Relaxed structures from a DFT study of these cases:
- an In vacancy with added H near the interface of amorphous HfO2 on amorphous In2O3
- an In vacancy near the interface of amorphous HfO2 on amorphous In2O3

They can include metastable forms and reference structures, such as a clean host or a free molecule. Learned potentials proposed many of the starting structures, and made any amorphous part.

A periodic cell (HHf40In51O158, charge +4), relaxed in r2SCAN:
250
Lattice="11 0 0 0 11 0 0 0 26.2338" pbc="T T T"
O 10.899 9.475 0.048
O 0.025 4.495 0.163
Hf 5.302 5.469 0.161
Hf 7.736 8.23 0.284
O 5.841 9.491 0.267
O 9.513 7.231 0.375
O 1.123 0.78 0.529
In 9.787 0.216 0.552
O 7.702 0.894 0.651
O 3.743 6.528 0.732
In 1.637 5.704 0.849
O 2.753 3.663 0.97
In 0.743 2.859 1.279
O 2.791 9.566 1.275
In 5.764 0.369 1.377
In 4.466 8.342 1.541
O 3.803 1.241 1.569
O 8.675 9.527 1.685
O 9.915 1.943 1.797
In 7.967 2.876 1.921
O 5.591 4.76 1.998
O 6.631 7.582 1.997
In 10.608 8.477 2.006
O 1.152 7.154 2.429
In 2.18 0.167 2.492
O 6.11 2.12 2.565
In 4.211 3.144 2.59
O 0.797 4.577 2.657
O 8.314 4.695 3.092
O 0.258 10.218 3.184
O 1.358 1.939 3.258
O 5.708 10.222 3.27
In 6.604 5.992 3.386
In 7.544 9.048 3.423
In 10.226 5.576 3.616
O 4.239 7.651 3.55
O 9.523 7.644 3.72
In 10.318 1.421 3.84
O 8.281 1.898 3.953
In 2.442 6.616 3.966
O 3.398 4.621 4.1
In 6.378 0.973 4.493
In 1.498 3.659 4.488
O 4.329 2.094 4.556
O 2.756 10.593 4.557
O 10.38 3.429 4.831
O 6.926 7.573 4.882
In 4.374 9.182 4.984
O 7.904 10.344 5.016
In 0.896 9.693 5.149
In 8.247 3.671 5.173
O 6.351 4.988 5.238
O 0.9 5.697 5.162
O 2.339 8.114 5.55
O 10.813 0.58 5.689
In 4.703 3.83 5.693
O 9.068 5.599 5.672
In 8.919 7.649 5.828
In 3.246 1.014 6.088
O 6.743 2.481 6.058
O 5.172 10.848 6.186
O 1.88 2.754 6.385
O 10.39 9.002 6.515
In 9.085 10.758 6.607
In 6.131 6.498 6.746
In 10.734 4.963 6.801
O 4.726 8.161 7.014
O 4.263 5.417 7.135
In 2.83 7.002 7.285
O 4.253 2.532 7.389
In 0.376 1.738 7.473
O 9.758 3.19 7.532
O 7.453 8.049 7.538
O 1.958 0.042 7.591
In 6.069 1.61 7.766
O 7.542 0.098 8.012
O 1.57 5.213 7.956
In 5.934 9.618 7.987
O 10.116 6.528 8.113
O 10.238 0.217 8.392
In 2.896 3.725 8.402
O 7.228 5.356 8.566
In 0.43 9.408 8.568
O 1.707 7.814 8.781
O 4.756 0.214 8.961
In 8.444 7.119 9.138
O 1.472 2.328 9.334
In 8.649 3.606 9.262
O 6.649 2.579 9.545
In 2.666 0.519 9.585
In 0.623 6.095 9.619
O 9.657 8.924 9.663
In 8.763 10.95 9.903
In 5.931 4.608 10.024
O 3.963 4.231 10.102
O 10.185 4.631 10.188
O 6.73 9.921 10.207
O 1.4 10.115 10.43
O 9.273 1.979 10.623
H 6.924 9.085 10.693
In 5.592 0.919 10.765
In 0.25 2.96 11.048
O 3.389 7.204 10.956
O 4.788 7.514 11.12
O 7.835 7.539 11.082
O 3.632 1.197 11.331
O 1.498 4.734 11.425
O 0.456 7.178 11.407
O 7.454 4.493 11.486
O 5.384 6.255 11.519
In 9.71 8.355 11.754
In 1.96 8.652 11.764
In 3.441 5.197 11.961
O 9.022 10.354 11.963
O 6.818 1.145 12.323
In 8.226 2.782 12.448
O 0.906 1.621 12.671
In 7.398 6.265 12.672
In 0.037 5.576 12.849
O 10.165 3.711 12.899
In 2.997 2.193 13.065
O 4.463 3.686 13.081
O 0.295 9.09 13.216
In 10.512 0.004 13.319
O 9.358 6.931 13.341
O 3.239 9.058 13.367
In 7.425 10.458 13.363
O 6.26 8.631 13.661
O 3.527 6.21 13.869
O 9.237 1.559 13.977
O 1.637 3.87 14.113
O 7.221 3.429 14.26
O 6.268 6.071 14.428
O 3.713 0.927 14.535
Hf 0.121 2.655 14.567
Hf 4.368 7.941 14.585
O 8.969 9.511 14.64
O 0.604 6.319 14.745
In 2.282 10.367 14.749
Hf 5.402 4.135 14.843
O 0.589 0.562 15.1
Hf 10.426 8.017 15.127
O 6.972 0.372 15.171
O 6.416 8.547 15.166
Hf 2.33 5.443 15.44
Hf 8.01 2.171 15.685
O 9.692 3.582 15.687
O 1.222 8.796 15.682
O 3.584 3.844 15.852
O 3.916 9.63 15.994
O 9.058 6.412 16.101
Hf 4.957 0.591 16.189
O 3.422 7.098 16.222
O 5.917 2.541 16.275
Hf 7.108 6.736 16.342
O 0.955 2.513 16.542
Hf 8.162 10.043 16.538
O 9.266 0.758 16.606
O 5.75 5.228 16.653
O 9.867 8.886 16.956
Hf 9.374 4.729 17.304
Hf 0.21 0.849 17.396
O 1.806 5.075 17.352
O 7.137 8.386 17.389
Hf 2.385 8.495 17.356
O 3.615 1.114 17.522
O 8.077 3.179 17.541
O 6.325 10.829 17.472
Hf 2.611 3.139 17.634
O 1.423 10.301 17.917
Hf 6.292 3.951 18.06
O 0.832 7.452 18.147
O 7.638 5.633 18.206
O 4.443 3.376 18.531
O 10.643 4.481 18.754
O 8.527 10.134 18.76
O 1.538 1.672 18.899
O 10.11 1.529 18.991
Hf 10.232 8.609 19.024
O 3.313 9.002 19.106
Hf 6.517 9.639 19.085
Hf 2.966 0.107 19.343
Hf 1.28 5.821 19.386
O 5.832 7.835 19.526
O 2.16 3.885 19.593
O 3.201 6.264 19.66
O 8.989 7.323 19.809
O 4.986 10.762 19.849
Hf 0.248 2.928 20.094
O 6.136 4.49 20.094
Hf 7.128 6.425 20.294
Hf 8.927 0.534 20.353
O 10.531 10.03 20.398
O 7.202 1.787 20.518
Hf 4.108 3.631 20.51
O 0.438 7.564 20.648
Hf 4.033 7.669 20.647
O 3.656 1.67 20.78
O 7.175 10.19 20.995
O 0.336 4.966 21.145
O 2.086 10.617 21.099
O 9.589 2.448 21.265
O 8.49 5.133 21.255
Hf 5.664 0.746 21.519
O 5.47 6.647 21.66
Hf 7.486 3.47 21.775
O 1.132 2.475 21.901
O 3.217 4.671 21.946
Hf 9.901 6.575 21.874
Hf 0.864 9.232 21.947
O 7.829 7.543 22.014
O 5.399 2.822 22.114
O 2.739 8.002 22.168
O 9.152 0.141 22.318
Hf 2.51 1.02 22.702
O 10 8.543 22.735
O 4.274 10.861 22.682
Hf 8.019 9.529 22.886
Hf 1.314 4.415 22.982
O 0.722 0.272 23.226
Hf 10.226 1.689 23.159
O 6.508 4.741 23.192
O 0.504 6.384 23.302
O 8.211 2.723 23.442
O 6.755 0.263 23.465
Hf 6.623 6.723 23.53
Hf 4.453 4.332 23.566
O 6.167 8.759 23.654
O 2.985 2.742 23.776
O 10.742 3.549 23.871
O 9.019 6.281 23.941
O 1.176 8.905 23.991
Hf 2.635 7.234 24.146
O 4.683 6.301 24.246
O 2.541 5.179 24.4
Hf 5.007 10.237 24.503
O 3 0.325 24.775
Hf 10.451 7.823 24.79
O 8.566 9.019 24.837
O 9.382 1.063 24.924
Hf 7.409 1.709 25.021
O 3.579 8.825 25.021
In 9.389 4.593 25.166
O 5.433 1.057 25.509
O 4.951 3.761 25.454
O 6.821 6.592 25.666
O 1.282 7.278 25.737
Hf 1.857 9.944 25.73
In 3.49 2.138 25.829
O 7.86 3.511 26.089

A periodic cell (HHf40In51O158, charge +3, net moment 1 μB), relaxed in r2SCAN:
250
Lattice="11 0 0 0 11 0 0 0 26.2338" pbc="T T T"
O 9.53 7.124 0.173
Hf 7.704 8.157 0.196
Hf 5.752 5.384 0.345
O 5.83 9.407 0.3
O 0 4.567 0.416
In 1.849 5.642 0.415
O 4.023 6.303 0.51
In 9.796 0.241 0.648
O 1.028 0.896 0.571
O 7.72 0.959 0.734
O 2.743 3.667 0.984
O 2.693 9.774 1.035
In 4.075 8.278 1.121
In 0.773 2.943 1.439
In 5.829 0.285 1.485
O 3.911 1.272 1.666
O 6.866 6.976 1.729
O 8.627 9.33 1.652
In 10.726 8.264 1.824
In 7.922 2.869 1.928
O 1.566 7.212 1.896
O 9.873 1.975 1.96
O 5.771 4.383 2.086
In 2.172 0.158 2.455
In 4.285 2.998 2.815
O 6.319 1.909 2.904
O 1.077 4.745 2.964
O 0.231 10.144 2.973
O 4.29 7.593 3.095
In 7.397 8.742 3.25
O 1.481 1.971 3.26
O 8.435 4.399 3.269
O 5.793 10.105 3.294
In 6.715 5.607 3.476
In 2.555 6.348 3.512
O 9.935 7.42 3.656
In 10.454 1.381 3.876
In 10.283 5.331 3.851
O 3.613 4.511 4.173
O 2.732 10.429 4.447
In 6.347 0.711 4.686
O 4.295 1.913 4.739
In 1.692 3.557 4.712
O 7.028 7.226 4.651
O 8.498 1.364 4.805
O 10.494 3.322 4.782
In 4.272 8.869 4.778
In 0.863 9.389 4.866
O 2.241 7.828 5.017
O 8.056 9.635 5.043
O 6.641 4.594 5.443
O 0.126 0.427 5.578
In 8.469 3.398 5.612
O 1.238 5.42 5.64
In 8.931 7.67 5.654
O 9.339 5.582 5.844
In 5.036 3.363 6.002
O 5.032 10.533 6.049
In 3.094 0.694 6.121
O 4.592 7.361 6.204
In 9.202 10.79 6.212
O 10.493 8.923 6.425
O 6.583 1.942 6.497
O 1.993 2.52 6.516
In 2.813 6.365 6.689
In 6.252 6.296 6.774
In 10.871 5.033 7.217
O 4.381 4.793 7.302
O 9.747 3.18 7.425
O 7.669 7.777 7.389
In 0.371 1.58 7.533
O 1.712 10.806 7.682
In 5.749 0.387 7.848
O 4.057 1.654 8
O 9.681 0.42 8.085
O 2.166 7.731 8.126
O 1.791 4.98 8.243
O 10.691 6.818 8.415
In 0.509 9.025 8.356
O 7.555 5.191 8.465
In 3.111 3.448 8.558
H 6.125 7.76 8.799
O 5.425 7.097 8.926
In 8.741 7.056 8.979
O 4.458 10.149 9.018
In 8.711 3.462 9.255
In 3.692 8.302 9.336
O 6.948 1.016 9.395
O 1.456 2.126 9.385
In 2.775 0.368 9.518
O 9.762 9.117 9.658
O 10.417 4.513 9.87
In 1.091 5.97 9.914
In 8.796 0.088 9.953
In 6.112 5.293 9.983
O 6.847 9.297 10.15
O 4.457 3.937 10.159
O 1.849 9.568 10.227
O 9.456 1.949 10.692
In 5.603 2.084 10.763
O 7.202 3.605 10.758
O 2.98 6.988 10.849
O 8.13 7.056 10.943
O 5.94 9.511 10.928
In 0.332 2.957 11.045
O 3.734 1.257 11.18
O 1.699 4.586 11.535
O 0.321 7.056 11.538
In 9.665 8.361 11.691
O 5.639 5.985 11.833
In 3.681 5.25 11.963
In 1.884 8.459 11.985
O 8.796 10.308 11.978
O 6.712 1.29 12.327
In 8.199 2.828 12.453
O 0.923 1.683 12.754
O 10.087 3.774 12.801
In 7.19 6.873 12.846
In 2.998 2.113 12.923
In 10.974 5.58 13.023
O 4.403 3.587 13.136
O 0.222 9.195 13.174
O 6.073 8.691 13.339
In 7.077 10.512 13.285
O 9.249 7.121 13.456
O 3.19 8.978 13.483
In 10.218 10.973 13.479
O 9.17 1.681 13.993
O 3.716 6.108 14.026
O 7.132 3.61 14.225
O 1.37 4.126 14.238
O 3.615 0.949 14.521
Hf 0.073 2.687 14.578
O 6.234 6.289 14.629
O 8.857 9.634 14.637
Hf 4.49 8.008 14.692
In 2.186 10.416 14.705
Hf 5.288 4.33 14.826
O 0.612 6.559 14.751
O 6.84 0.469 15.148
O 0.465 0.596 15.129
Hf 10.311 8.111 15.16
Hf 2.284 5.554 15.476
Hf 7.886 2.286 15.637
O 6.359 8.644 15.614
O 9.625 3.672 15.651
O 1.112 8.943 15.701
O 3.489 3.916 15.878
O 3.833 9.74 16.033
Hf 4.851 0.671 16.193
O 9.028 6.522 16.178
O 5.819 2.651 16.251
O 3.345 7.216 16.272
Hf 7.059 6.845 16.487
Hf 8.021 10.14 16.511
O 9.128 0.867 16.592
O 0.874 2.541 16.556
O 5.648 5.337 16.743
O 9.801 9.08 16.94
Hf 9.326 4.778 17.286
Hf 2.29 8.63 17.323
Hf 0.069 0.908 17.41
O 1.702 5.118 17.359
O 7.997 3.261 17.498
O 6.218 10.892 17.488
O 3.522 1.169 17.566
Hf 2.527 3.196 17.642
O 7.318 8.473 17.623
O 1.276 10.389 17.991
Hf 6.202 3.997 18.051
O 0.738 7.519 18.058
O 7.599 5.673 18.25
O 4.361 3.416 18.55
O 10.572 4.528 18.758
O 8.485 10.318 18.803
O 1.445 1.756 18.93
Hf 10.152 8.705 18.949
O 10.018 1.648 19.026
O 3.164 9.13 19.136
Hf 6.503 9.784 19.136
Hf 1.205 5.888 19.318
Hf 2.859 0.225 19.402
O 5.774 7.969 19.459
O 2.094 3.962 19.618
O 3.137 6.322 19.555
O 8.971 7.387 19.804
O 4.904 10.839 19.905
Hf 0.183 3.015 20.131
O 6.071 4.543 20.079
Hf 7.093 6.5 20.213
Hf 8.908 0.648 20.427
O 10.497 10.081 20.354
Hf 4.05 3.74 20.521
O 0.415 7.591 20.525
Hf 3.982 7.742 20.5
O 7.169 1.879 20.57
O 3.604 1.777 20.807
O 0.252 5.013 21.137
O 7.153 10.334 21.054
O 8.412 5.217 21.214
O 1.922 10.823 21.222
O 9.547 2.554 21.337
Hf 5.588 0.865 21.537
O 5.423 6.7 21.491
Hf 7.428 3.572 21.809
Hf 9.856 6.619 21.808
Hf 0.836 9.196 21.766
O 1.055 2.554 21.985
O 3.155 4.784 21.969
O 7.764 7.646 21.972
O 2.734 8.164 22.013
O 5.344 2.925 22.134
O 9.259 0.219 22.397
O 9.978 8.604 22.617
O 4.243 10.989 22.741
Hf 2.468 1.163 22.827
Hf 8.021 9.623 22.883
Hf 1.277 4.526 22.976
O 0.658 6.57 23.098
O 6.439 4.864 23.162
Hf 10.199 1.871 23.294
Hf 6.412 6.881 23.353
O 6.758 0.397 23.538
O 8.169 2.84 23.497
Hf 4.414 4.459 23.605
O 6.129 8.913 23.613
O 0.796 0.68 23.829
O 3.004 2.881 23.817
O 9.232 6.332 23.835
O 1.143 9.126 23.817
O 4.494 6.512 23.897
O 10.717 3.755 23.979
Hf 2.591 7.382 23.963
O 2.465 5.28 24.481
Hf 5.007 10.361 24.544
Hf 10.458 7.929 24.647
O 8.56 9.055 24.785
O 3.14 0.503 24.859
O 9.337 1.211 25.046
O 3.505 8.939 24.969
Hf 7.401 1.816 25.058
In 9.421 4.874 25.356
O 6.838 6.615 25.38
O 5.047 3.875 25.456
O 1.245 7.359 25.533
Hf 1.701 10.239 25.521
O 5.5 1.104 25.655
In 3.608 2.268 25.912
O 7.784 3.75 26.182
O 10.837 9.522 26.209

A periodic cell (HHf40In51O158, charge +2, net moment 2 μB), relaxed in r2SCAN:
250
Lattice="11 0 0 0 11 0 0 0 26.2338" pbc="T T T"
O 9.575 7.128 0.185
Hf 7.741 8.136 0.199
Hf 5.826 5.366 0.336
O 5.852 9.393 0.327
O 0.051 4.578 0.434
In 1.914 5.64 0.387
O 4.084 6.276 0.486
In 9.831 0.251 0.648
O 1.048 0.893 0.581
O 7.744 0.965 0.742
O 2.795 3.646 0.991
O 2.703 9.754 1.031
In 4.075 8.245 1.111
In 0.812 2.936 1.438
In 5.853 0.267 1.486
O 3.931 1.237 1.647
O 6.903 6.922 1.678
O 8.655 9.337 1.656
In 10.796 8.249 1.796
In 7.933 2.881 1.935
O 1.646 7.196 1.881
O 9.895 1.994 1.969
O 5.809 4.385 2.095
In 2.204 0.151 2.454
In 4.29 2.993 2.744
O 6.319 1.912 2.883
O 1.136 4.727 2.99
O 0.275 10.141 2.977
O 4.325 7.576 3.095
O 1.509 1.965 3.269
O 8.442 4.388 3.313
In 7.465 8.835 3.281
O 5.808 10.132 3.368
In 6.736 5.671 3.471
In 2.572 6.353 3.543
O 10.065 7.396 3.64
In 10.315 5.293 3.821
In 10.47 1.402 3.887
O 3.663 4.489 4.159
O 2.807 10.44 4.495
O 7.135 7.294 4.61
In 6.317 0.8 4.706
O 4.301 1.908 4.737
In 1.731 3.528 4.741
O 8.496 1.372 4.811
O 10.537 3.32 4.82
In 4.342 8.891 4.758
In 0.92 9.41 4.857
O 2.279 7.84 5.045
O 8.109 9.588 5.138
O 6.653 4.759 5.452
O 0.184 0.46 5.599
In 8.455 3.447 5.639
In 9.043 7.646 5.6
O 1.33 5.406 5.663
In 4.986 3.565 5.775
O 9.404 5.584 5.835
In 3.168 0.669 6.221
O 4.646 7.386 6.163
O 5.13 10.643 6.218
In 9.248 10.821 6.204
O 6.582 2.198 6.433
O 10.553 8.945 6.412
O 2.09 2.511 6.584
In 2.845 6.426 6.729
In 6.191 6.296 6.965
In 10.912 5.03 7.211
O 4.306 4.777 7.268
In 0.359 1.617 7.545
O 9.746 3.221 7.451
O 7.943 7.535 7.497
H 7.617 8.393 7.824
O 1.735 10.83 7.817
In 5.961 0.743 7.864
O 9.579 0.565 8.053
O 2.27 7.752 8.24
O 4.025 1.47 8.301
O 1.752 4.958 8.295
In 0.567 9.006 8.311
O 7.424 5.023 8.435
O 10.733 6.893 8.43
In 3.12 3.43 8.52
O 7.351 9.859 8.837
O 5.431 7.014 8.88
In 8.471 3.235 9.221
In 8.886 6.4 9.216
O 7.047 1.501 9.431
O 1.348 2.22 9.416
O 5.223 9.991 9.401
In 3.864 8.162 9.491
In 2.633 0.522 9.723
O 6.43 9.487 9.748
O 10.089 4.673 9.872
In 1.168 6.059 9.917
O 10.362 9.559 9.923
In 8.908 0.148 9.99
In 5.997 5.365 10.006
O 4.348 4.007 10.182
O 2.505 9.574 10.368
O 9.439 2.018 10.762
O 7.147 3.779 10.9
O 8.113 7.325 10.865
In 5.472 2.313 11.022
O 2.966 6.941 10.957
In 0.237 3.065 11.074
O 3.614 1.395 11.345
O 1.586 4.651 11.545
O 0.342 7.15 11.497
In 9.712 8.478 11.639
O 5.617 6.047 11.884
In 3.657 5.252 12.028
O 8.713 10.348 11.977
In 1.936 8.504 12.059
O 6.7 1.343 12.349
In 8.175 2.91 12.497
O 0.805 1.687 12.749
O 10.079 3.842 12.845
In 7.17 7.035 12.798
In 10.891 5.679 12.962
In 2.852 2.277 13.119
O 4.476 3.576 13.094
O 5.969 8.765 13.181
O 0.224 9.257 13.175
In 6.988 10.533 13.264
O 9.268 7.185 13.398
In 10.18 0.028 13.453
O 3.199 8.992 13.581
O 9.139 1.731 14.008
O 3.823 6.051 14.083
O 1.52 3.98 14.209
O 7.123 3.679 14.257
O 3.561 1.022 14.609
Hf 0.05 2.706 14.604
O 6.332 6.392 14.649
O 8.807 9.617 14.636
O 0.613 6.512 14.706
Hf 4.619 8.077 14.746
Hf 5.311 4.461 14.819
In 2.183 10.438 14.755
O 0.425 0.599 15.129
Hf 10.32 8.155 15.143
O 6.807 0.49 15.162
Hf 2.304 5.566 15.468
O 9.637 3.751 15.645
Hf 7.864 2.331 15.656
O 1.142 8.875 15.654
O 3.532 3.953 15.895
O 6.25 8.65 15.885
O 3.823 9.788 16.074
Hf 4.858 0.679 16.215
O 9.088 6.647 16.213
O 5.844 2.677 16.308
O 3.332 7.223 16.259
Hf 8.021 10.179 16.509
O 9.085 0.934 16.576
O 0.854 2.522 16.573
Hf 7.072 6.968 16.57
O 5.683 5.403 16.738
O 9.978 9.417 16.88
Hf 9.349 4.843 17.282
O 1.675 5.131 17.334
Hf 2.259 8.601 17.317
Hf 0.048 0.849 17.384
O 8.028 3.321 17.501
O 6.211 10.841 17.518
O 3.606 1.244 17.632
Hf 2.525 3.204 17.637
O 7.823 8.468 17.81
O 1.457 10.473 17.838
Hf 6.21 4.035 18.027
O 0.629 7.554 18.059
O 7.623 5.695 18.269
O 4.352 3.518 18.54
O 10.568 4.533 18.767
Hf 9.922 8.691 18.819
O 8.462 10.479 18.804
O 1.455 1.747 18.931
O 10.042 1.646 19.029
O 3.122 9.121 19.132
Hf 6.554 9.749 19.136
Hf 1.178 5.906 19.322
O 5.806 7.893 19.278
Hf 2.876 0.217 19.355
O 3.113 6.352 19.514
O 2.094 3.969 19.612
O 9.025 7.281 19.895
O 4.914 10.737 19.936
Hf 0.202 3.005 20.115
O 6.095 4.524 20.095
Hf 7.119 6.471 20.215
O 10.488 9.994 20.233
Hf 8.928 0.669 20.427
Hf 4.001 7.762 20.43
Hf 4.065 3.72 20.513
O 7.18 1.855 20.585
O 0.467 7.505 20.569
O 3.654 1.754 20.771
O 7.174 10.299 21.064
O 0.262 4.975 21.157
O 8.419 5.186 21.244
O 1.909 10.829 21.197
O 9.564 2.55 21.348
O 5.453 6.771 21.449
Hf 5.6 0.831 21.524
Hf 0.837 9.164 21.684
Hf 7.431 3.553 21.815
Hf 9.889 6.582 21.8
O 1.075 2.529 21.98
O 3.181 4.777 21.961
O 7.786 7.639 21.994
O 2.771 8.163 21.972
O 5.354 2.901 22.149
O 9.323 0.184 22.384
O 10.011 8.58 22.599
O 4.259 10.979 22.747
Hf 2.47 1.132 22.813
Hf 8.062 9.602 22.878
Hf 1.308 4.498 22.975
O 6.437 4.872 23.138
O 0.702 6.538 23.118
Hf 10.222 1.858 23.291
Hf 6.409 6.891 23.337
O 6.79 0.393 23.538
O 8.19 2.846 23.512
Hf 4.434 4.443 23.6
O 6.16 8.916 23.629
O 3.013 2.864 23.804
O 1.17 9.122 23.77
O 0.818 0.679 23.853
O 9.287 6.316 23.854
O 4.498 6.507 23.856
Hf 2.608 7.379 23.915
O 10.759 3.727 24
O 2.497 5.265 24.484
Hf 5.029 10.351 24.542
Hf 10.493 7.917 24.627
O 8.598 9.037 24.782
O 3.158 0.487 24.859
O 9.351 1.196 25.042
O 3.529 8.929 24.953
Hf 7.418 1.802 25.052
O 5.088 3.851 25.444
In 9.469 4.858 25.359
O 6.867 6.619 25.35
O 1.291 7.385 25.529
Hf 1.724 10.207 25.497
O 5.523 1.086 25.655
In 3.634 2.252 25.885
O 7.81 3.77 26.194
O 10.863 9.523 26.205

A periodic cell (HHf40In51O158, charge +1, net moment 1 μB), relaxed in r2SCAN:
250
Lattice="11 0 0 0 11 0 0 0 26.2338" pbc="T T T"
O 10.877 9.461 0.013
Hf 5.557 5.474 0.331
O 9.521 7.123 0.281
Hf 7.71 8.099 0.251
O 5.83 9.432 0.255
O 10.976 4.518 0.401
O 3.854 6.421 0.517
O 1.048 0.825 0.558
In 9.827 0.199 0.685
O 7.737 0.802 0.741
In 1.774 5.65 0.657
O 2.708 3.649 0.998
O 2.777 9.697 1.111
In 5.738 0.314 1.408
In 0.74 2.869 1.403
In 4.271 8.275 1.386
O 3.794 1.267 1.615
O 6.463 7.147 1.63
O 8.655 9.289 1.698
O 9.866 1.965 1.945
In 10.723 8.308 1.921
In 7.918 2.905 2.076
O 5.623 4.562 2.091
O 1.529 7.268 2.069
In 2.107 0.157 2.466
O 6.138 1.971 2.669
In 4.229 3.054 2.717
O 1.013 4.779 2.891
O 8.302 4.825 2.86
O 0.187 10.18 3.033
O 5.615 10.157 3.237
O 1.335 1.962 3.277
In 6.539 5.916 3.44
O 4.238 7.517 3.36
In 7.478 9.202 3.376
In 10.14 5.326 3.637
In 2.373 6.464 3.787
O 10.093 7.459 3.793
In 10.26 1.516 3.989
O 8.24 2.16 4.195
O 3.55 4.513 4.153
O 7.191 7.559 4.512
O 2.643 10.602 4.507
In 6.351 0.974 4.643
In 1.647 3.606 4.625
O 4.364 2.002 4.688
In 4.207 9.097 4.784
O 10.499 3.487 4.879
O 7.954 10.515 4.902
In 0.746 9.598 5.01
O 2.197 8.084 5.239
O 6.424 4.963 5.405
O 1.385 5.587 5.58
O 10.72 0.508 5.721
In 8.277 3.59 5.737
O 9.207 5.507 5.682
In 8.979 7.543 5.665
In 4.8 3.665 5.887
O 5.087 10.67 6.143
In 3.219 0.857 6.177
O 6.656 2.348 6.357
O 1.88 2.551 6.392
O 4.604 7.887 6.473
O 10.329 8.95 6.489
In 8.992 10.609 6.694
In 10.861 4.901 6.915
In 6.012 6.35 7.041
In 2.668 6.783 6.959
O 4.178 5.161 7.238
O 7.536 7.94 7.223
In 0.389 1.673 7.565
O 4.194 2.28 7.633
O 9.657 3.209 7.553
O 1.902 10.968 7.68
In 5.648 9.239 7.904
In 5.99 1.269 8.053
O 7.422 10.681 8.091
O 1.618 4.991 8.203
O 10.253 6.465 8.155
O 10.13 0.239 8.43
O 1.7 7.786 8.491
O 7.383 5.339 8.581
In 0.484 9.455 8.584
In 3.129 3.72 8.687
In 8.556 7.263 8.924
O 5.396 7.398 8.917
O 4.768 10.786 9.024
O 1.562 2.261 9.38
In 8.577 3.708 9.437
In 2.883 0.464 9.632
O 6.933 2.305 9.557
In 0.756 6.144 9.664
O 9.642 8.975 9.679
In 8.582 0.091 9.963
O 4.507 4.34 10.206
In 6.078 5.916 10.169
H 3.637 7.347 10.178
O 10.297 4.599 10.309
O 1.543 10.074 10.42
O 9.385 1.983 10.736
O 2.962 7.009 10.798
O 7.952 7.105 10.938
O 6.795 10.085 10.87
In 0.353 2.888 11.058
O 3.716 1.618 11.207
In 5.558 2.682 11.165
O 0.316 7.179 11.414
O 7.317 4.349 11.468
O 1.685 4.622 11.576
In 9.533 8.308 11.73
In 1.905 8.582 11.763
In 3.632 5.3 11.989
O 8.932 10.315 12.032
O 5.429 6.432 12.066
O 6.733 1.564 12.437
In 8.385 2.837 12.52
O 0.887 1.537 12.749
In 0.054 5.549 12.765
In 7.392 6.123 12.805
O 10.25 3.703 13.008
In 6.991 10.616 12.979
In 2.936 2.193 13.076
O 4.576 3.561 13.079
O 0.379 9.098 13.249
O 9.317 6.898 13.377
O 3.253 8.772 13.375
In 10.333 10.877 13.483
O 6.268 8.712 13.812
O 9.245 1.572 14.042
O 3.689 5.904 14.064
O 1.697 3.741 14.229
O 7.284 3.636 14.395
O 3.653 0.793 14.459
Hf 0.155 2.555 14.615
O 6.245 6.166 14.624
Hf 4.484 7.749 14.568
O 9.063 9.43 14.644
In 2.23 10.208 14.626
O 0.654 6.266 14.677
Hf 5.361 4.173 14.898
O 6.939 0.321 15.04
Hf 10.411 7.931 15.147
O 0.567 0.46 15.171
O 6.493 8.604 15.285
Hf 2.298 5.35 15.484
Hf 7.958 2.125 15.651
O 1.192 8.735 15.719
O 9.735 3.49 15.756
O 3.594 3.754 15.942
O 3.883 9.573 15.985
Hf 4.899 0.5 16.137
O 5.878 2.48 16.233
O 9.076 6.333 16.15
O 3.408 7.041 16.239
Hf 8.117 9.97 16.407
Hf 7.129 6.692 16.454
O 9.205 0.691 16.602
O 0.963 2.407 16.608
O 5.714 5.198 16.768
O 9.837 8.829 16.958
Hf 9.375 4.626 17.325
Hf 2.398 8.473 17.322
Hf 0.158 0.758 17.412
O 1.778 4.966 17.389
O 6.303 10.779 17.412
O 3.584 0.999 17.537
O 8.044 3.101 17.542
O 7.209 8.359 17.463
Hf 2.614 3.032 17.675
O 1.336 10.216 18.005
Hf 6.27 3.857 18.083
O 0.845 7.372 18.098
O 7.651 5.555 18.248
O 4.452 3.225 18.59
O 10.638 4.397 18.785
O 8.548 10.129 18.789
O 10.095 1.495 19.028
O 1.528 1.594 18.96
Hf 10.243 8.561 18.968
O 3.272 8.983 19.139
Hf 6.563 9.658 19.067
Hf 2.938 0.073 19.411
Hf 1.286 5.746 19.353
O 5.868 7.848 19.509
O 2.172 3.816 19.635
O 3.217 6.198 19.596
O 9.035 7.252 19.802
O 4.991 10.734 19.872
Hf 0.25 2.87 20.142
O 6.137 4.425 20.095
Hf 7.158 6.377 20.245
Hf 8.965 0.492 20.415
O 10.551 9.944 20.384
O 7.232 1.749 20.572
Hf 4.122 3.589 20.554
O 0.477 7.463 20.569
Hf 4.056 7.612 20.562
O 3.655 1.631 20.825
O 7.21 10.191 21.024
O 0.326 4.886 21.155
O 1.997 10.651 21.224
O 9.607 2.415 21.331
O 8.479 5.087 21.251
Hf 5.665 0.717 21.548
O 5.487 6.567 21.545
Hf 7.493 3.43 21.827
Hf 0.891 9.058 21.825
Hf 9.918 6.496 21.851
O 1.115 2.419 21.983
O 3.223 4.657 21.976
O 7.832 7.513 21.988
O 5.409 2.785 22.142
O 2.786 7.995 22.075
O 9.287 0.091 22.39
O 10.021 8.48 22.662
O 4.282 10.861 22.727
Hf 2.52 1.027 22.821
Hf 8.042 9.51 22.89
Hf 1.338 4.402 23.008
O 6.497 4.726 23.187
O 0.668 6.427 23.153
Hf 10.248 1.722 23.292
Hf 6.522 6.744 23.41
O 6.792 0.254 23.51
O 8.23 2.702 23.505
Hf 4.464 4.356 23.625
O 6.151 8.775 23.605
O 0.837 0.509 23.776
O 3.026 2.773 23.814
O 9.23 6.22 23.888
O 1.171 8.966 23.879
O 10.767 3.608 23.979
O 4.6 6.382 24.017
Hf 2.636 7.246 24.067
O 2.521 5.172 24.476
Hf 5.042 10.251 24.55
Hf 10.464 7.827 24.722
O 8.556 8.947 24.801
O 3.16 0.403 24.861
O 9.401 1.074 25.041
O 3.526 8.869 24.952
Hf 7.462 1.711 25.124
In 9.402 4.682 25.321
O 6.924 6.494 25.433
O 4.996 3.847 25.515
O 5.505 1.082 25.587
O 1.244 7.239 25.607
Hf 1.779 10.097 25.57
In 3.566 2.217 25.893
O 7.86 3.518 26.174
